Relaxed structures from a DFT study of these cases:
- O in place of one Ti atom 1.3 Å below the Al-terminated γ-TiAl(110) surface; indices of the four-atom cell
- O in place of one Ti atom 4.2 Å below the Al-terminated γ-TiAl(110) surface; indices of the four-atom cell

They can include metastable forms, forms that only their symmetry keeps from distorting, and reference structures, such as a clean host or a free molecule. Many lattices were held, and may come from another functional. Learned potentials proposed many of the starting structures, and made any amorphous part.

A slab (30 Al, 1 O and 23 Ti atoms), relaxed in rev-vdW-DF2 with the first 18 atoms held:
54
Lattice="8.5959 0 0 -2.7507 7.9604 0 0 0 24.7" pbc="T T F"
Al 4.298 0 5.5
Al -0.459 1.327 5.5
Al 3.381 2.654 5.5
Al -1.375 3.98 5.5
Al 2.464 5.307 5.5
Al -2.292 6.634 5.5
Ti 1.92 0.663 6.904
Ti 5.759 1.99 6.904
Ti 1.003 3.317 6.904
Ti 4.842 4.644 6.904
Ti 0.086 5.97 6.904
Ti 3.925 7.297 6.904
Al 4.298 0 8.307
Al -0.459 1.327 8.307
Al 3.381 2.654 8.307
Al -1.375 3.98 8.307
Al 2.464 5.307 8.307
Al -2.292 6.634 8.307
Ti 1.926 0.664 9.715
Ti 5.764 1.99 9.735
Ti 0.999 3.316 9.74
Ti 4.843 4.644 9.737
Ti 0.085 5.973 9.728
Ti 3.921 7.292 9.72
Al 4.302 0.005 11.117
Al -0.455 1.334 11.107
Al 3.375 2.652 11.113
Al -1.371 3.985 11.132
Al 2.454 5.303 11.12
Al -2.288 6.63 11.111
Ti 1.913 0.664 12.48
Ti 5.785 2 12.522
Ti 4.806 4.634 12.504
Ti 0.1 5.978 12.526
Ti 3.934 7.296 12.479
Ti 0.994 3.327 12.555
Al 4.319 0.005 13.925
Al 8.129 1.329 13.869
Al 3.389 2.638 13.869
Al 2.454 5.339 13.942
Al 6.305 6.624 13.903
Al 7.213 3.985 13.955
Ti 1.912 0.668 15.291
Ti 4.796 4.694 15.309
Ti 4.011 7.437 15.342
Ti 5.633 2.051 15.413
Ti 0.079 5.941 15.36
Al 4.285 0.013 16.628
Al -0.345 1.629 16.622
Al 3.12 2.81 16.631
Al -2.3 6.66 16.626
O 1.459 2.013 16.667
Al 7.034 4.046 16.722
Al 2.567 5.487 16.691

A slab (30 Al, 1 O and 23 Ti atoms), relaxed in rev-vdW-DF2 with the first 18 atoms held:
54
Lattice="8.5959 0 0 -2.7507 7.9604 0 0 0 24.7" pbc="T T F"
Al 4.298 0 5.5
Al -0.459 1.327 5.5
Al 3.381 2.654 5.5
Al -1.375 3.98 5.5
Al 2.464 5.307 5.5
Al -2.292 6.634 5.5
Ti 1.92 0.663 6.904
Ti 5.759 1.99 6.904
Ti 1.003 3.317 6.904
Ti 4.842 4.644 6.904
Ti 0.086 5.97 6.904
Ti 3.925 7.297 6.904
Al 4.298 0 8.307
Al -0.459 1.327 8.307
Al 3.381 2.654 8.307
Al -1.375 3.98 8.307
Al 2.464 5.307 8.307
Al -2.292 6.634 8.307
Ti 1.918 0.66 9.716
Ti 5.772 1.99 9.732
Ti 4.833 4.644 9.734
Ti 0.086 5.971 9.724
Ti 3.925 7.296 9.733
Ti 1.003 3.316 9.752
Al -0.444 1.337 11.133
Al 3.376 2.645 11.117
Al -1.368 3.981 11.119
Al 2.455 5.296 11.128
Al 6.306 6.622 11.111
Al 1.548 7.958 11.108
Ti 1.909 0.646 12.473
Ti 5.799 1.982 12.495
Ti 4.805 4.631 12.504
Ti 0.098 5.966 12.49
Ti 3.933 7.294 12.495
Ti 1.01 3.317 12.621
Al 3.415 2.621 13.894
Al 7.184 3.972 13.863
Al -2.271 6.625 13.886
Al 1.543 7.932 13.894
Al -0.441 1.323 13.993
Al 2.48 5.29 13.967
Ti 1.957 0.641 15.288
Ti 5.678 1.966 15.266
Ti 0.108 5.891 15.344
Ti 3.905 7.287 15.264
Ti 4.954 4.634 15.351
Al 1.072 3.167 15.464
O 0.22 4.289 16.63
Al 6.276 6.679 16.575
Al 1.559 7.937 16.623
Al 3.421 2.647 16.655
Al 7.036 3.972 16.733
Al 2.798 5.4 16.781

A slab (30 Al, 1 O and 23 Ti atoms), relaxed in rev-vdW-DF2 with the first 18 atoms held:
54
Lattice="8.5959 0 0 -2.7507 7.9604 0 0 0 24.7" pbc="T T F"
Al 4.298 0 5.5
Al -0.459 1.327 5.5
Al 3.381 2.654 5.5
Al -1.375 3.98 5.5
Al 2.464 5.307 5.5
Al -2.292 6.634 5.5
Ti 1.92 0.663 6.904
Ti 5.759 1.99 6.904
Ti 1.003 3.317 6.904
Ti 4.842 4.644 6.904
Ti 0.086 5.97 6.904
Ti 3.925 7.297 6.904
Al 4.298 0 8.307
Al -0.459 1.327 8.307
Al 3.381 2.654 8.307
Al -1.375 3.98 8.307
Al 2.464 5.307 8.307
Al -2.292 6.634 8.307
Ti 1.947 0.669 9.736
Ti 0.977 3.307 9.737
Ti 4.853 4.637 9.712
Ti 0.088 5.973 9.726
Ti 3.912 7.294 9.729
Ti 5.764 1.981 9.776
Al 4.318 0.002 11.146
Al 8.12 1.322 11.135
Al 3.392 2.643 11.086
Al 7.223 3.968 11.092
Al 2.47 5.304 11.116
Al 6.301 6.619 11.111
Ti 1.904 0.611 12.498
Ti 1.085 3.281 12.493
Ti 4.845 4.613 12.487
Ti 0.064 5.899 12.508
Ti 3.938 7.319 12.503
Al -0.43 1.259 13.941
Al 3.389 2.562 13.888
O 5.337 3.208 13.862
Al -1.326 3.901 13.881
Al 2.486 5.277 13.931
Al 6.3 6.591 13.932
Al 1.571 7.879 13.928
Ti 1.997 0.623 15.318
Ti 0.997 3.258 15.304
Ti 0.062 5.9 15.348
Ti 5.77 1.921 15.372
Ti 4.862 4.624 15.414
Ti 3.933 7.246 15.389
Al -0.419 1.273 16.647
Al 3.382 2.61 16.671
Al -1.346 3.917 16.679
Al 2.457 5.247 16.656
Al -2.265 6.616 16.673
Al 1.552 7.885 16.661

A slab (30 Al, 1 O and 23 Ti atoms), relaxed in rev-vdW-DF2 with the first 18 atoms held:
54
Lattice="8.5959 0 0 -2.7507 7.9604 0 0 0 24.7" pbc="T T F"
Al 4.298 0 5.5
Al -0.459 1.327 5.5
Al 3.381 2.654 5.5
Al -1.375 3.98 5.5
Al 2.464 5.307 5.5
Al -2.292 6.634 5.5
Ti 1.92 0.663 6.904
Ti 5.759 1.99 6.904
Ti 1.003 3.317 6.904
Ti 4.842 4.644 6.904
Ti 0.086 5.97 6.904
Ti 3.925 7.297 6.904
Al 4.298 0 8.307
Al -0.459 1.327 8.307
Al 3.381 2.654 8.307
Al -1.375 3.98 8.307
Al 2.464 5.307 8.307
Al -2.292 6.634 8.307
Ti 1.979 0.675 9.748
Ti 5.766 1.955 9.742
Ti 4.844 4.682 9.693
Ti 0.046 5.946 9.728
Ti 3.917 7.298 9.73
Ti 0.99 3.307 9.754
Al -0.443 1.32 11.107
Al 2.462 5.333 11.128
Al 6.287 6.653 11.128
Al 1.544 7.933 11.122
Al 3.365 2.616 11.169
O 5.319 3.247 11.217
Al -1.333 3.957 11.175
Ti 1.886 0.673 12.516
Ti 1.058 3.344 12.522
Ti 4.821 4.686 12.538
Ti 0.047 5.964 12.517
Ti 3.915 7.387 12.512
Al 4.291 0.063 13.905
Al 8.105 1.39 13.912
Al 2.448 5.369 13.939
Al 6.279 6.681 13.944
Al 3.361 2.709 13.965
Al -1.391 4.041 13.961
Ti 5.742 2.049 15.312
Ti 3.893 7.363 15.347
Ti 1.917 0.73 15.352
Ti 0.965 3.376 15.355
Ti 4.83 4.693 15.377
Ti 0.062 6.038 15.376
Al 4.283 0.074 16.655
Al 8.106 1.384 16.652
Al 3.368 2.709 16.673
Al 7.2 4.029 16.677
Al 2.442 5.365 16.673
Al -2.316 6.706 16.674
